Relaxed crystal structures

RbSbS2 (P-1), relaxed in r2SCAN:
{"group": "P-1", "cell": {"a": 6.567, "b": 6.569, "c": 12.193, "alpha": 101.07, "beta": 99.18, "gamma": 104.21}, "sites": [["Rb", "2i", 0.1699, 0.4346, 0.3465], ["Rb", "2i", 0.2127, 0.8917, 0.0797], ["Sb", "2i", 0.29, 0.9907, 0.5884], ["Sb", "2i", 0.3119, 0.4151, 0.846], ["S", "2i", 0.2666, 0.0282, 0.8183], ["S", "2i", 0.2974, 0.3723, 0.6249], ["S", "2i", 0.3059, 0.4246, 0.0921], ["S", "2i", 0.3302, 0.9826, 0.3683]]}

LiSbS2 (Fd-3m), relaxed in r2SCAN:
{"group": "Fd-3m", "origin": 2, "cell": {"a": 10.945}, "sites": [["Li", "16c", 0, 0, 0], ["Sb", "16d", 0.5, 0.5, 0.5], ["S", "32e", 0.2481, 0.2481, 0.2481]]}

LiSbS2 (Fdd2), relaxed in r2SCAN:
{"group": "Fdd2", "cell": {"a": 7.767, "b": 11.014, "c": 7.865}, "sites": [["Li", "8a", 0, 0, 0], ["Sb", "8a", 0, 0, 0.4837], ["S", "16b", 0.0117, 0.2507, 0.5207]]}

LiSbS2 (Cc), relaxed in r2SCAN:
{"group": "Cc", "cell": {"a": 12.421, "b": 5.589, "c": 5.562, "beta": 114.55}, "sites": [["Li", "4a", 0.25, 0.2441, 0.757], ["Sb", "4a", 0.02, 0.2657, 0.0435], ["S", "4a", -0.0114, 0.2809, 0.4697], ["S", "4a", 0.2303, 0.2558, 0.2264]]}

TlSbSeS (R3m), relaxed in PBE:
{"group": "R3m", "cell": {"a": 4.14, "c": 22.649}, "sites": [["Tl", "3a", 0, 0, 0], ["Sb", "3a", 0, 0, 0.5095], ["S", "3a", 0, 0, 0.2431], ["Se", "3a", 0, 0, 0.7713]]}

TlSbSeS (F-43m), relaxed in PBE:
{"group": "F-43m", "cell": {"a": 12.099}, "sites": [["Tl", "16e", 0.8784, 0.8784, 0.8784], ["Sb", "16e", 0.3709, 0.3709, 0.3709], ["S", "16e", 0.141, 0.141, 0.141], ["Se", "16e", 0.6157, 0.6157, 0.6157]]}

Tl2YSbS4 (R-3m), relaxed in r2SCAN:
{"group": "R-3m", "cell": {"a": 4.022, "c": 44.784}, "sites": [["Sb", "3a", 0, 0, 0], ["Y", "3b", 0, 0, 0.5], ["Tl", "6c", 0, 0, 0.2503], ["S", "6c", 0, 0, 0.1335], ["S", "6c", 0, 0, 0.3673]]}

Tl2YSbS4 (P2/m), relaxed in PBE:
{"group": "P2/m", "cell": {"a": 7.047, "b": 4.043, "c": 7.816, "beta": 107.32}, "sites": [["Sb", "1a", 0, 0, 0], ["Y", "1e", 0.5, 0.5, 0], ["Tl", "1f", 0, 0.5, 0.5], ["Tl", "1g", 0.5, 0, 0.5], ["S", "2m", 0.7314, 0, 0.1979], ["S", "2n", 0.2362, 0.5, 0.2007]]}

Tl2LuSbS4 (R-3m), relaxed in r2SCAN:
{"group": "R-3m", "cell": {"a": 3.97, "c": 44.935}, "sites": [["Sb", "3a", 0, 0, 0], ["Lu", "3b", 0, 0, 0.5], ["Tl", "6c", 0, 0, 0.2497], ["S", "6c", 0, 0, 0.1346], ["S", "6c", 0, 0, 0.3676]]}

Tl2YSbS4 (P2/c), relaxed in r2SCAN:
{"group": "P2/c", "cell": {"a": 15.077, "b": 4.076, "c": 6.98, "beta": 99}, "sites": [["Sb", "2e", 0, 0.2989, 0.25], ["Y", "2f", 0.5, 0.7527, 0.25], ["Tl", "4g", 0.2495, 0.2374, 0.9994], ["S", "4g", 0.1033, 0.2902, 0.6164], ["S", "4g", 0.401, 0.2557, 0.3823]]}
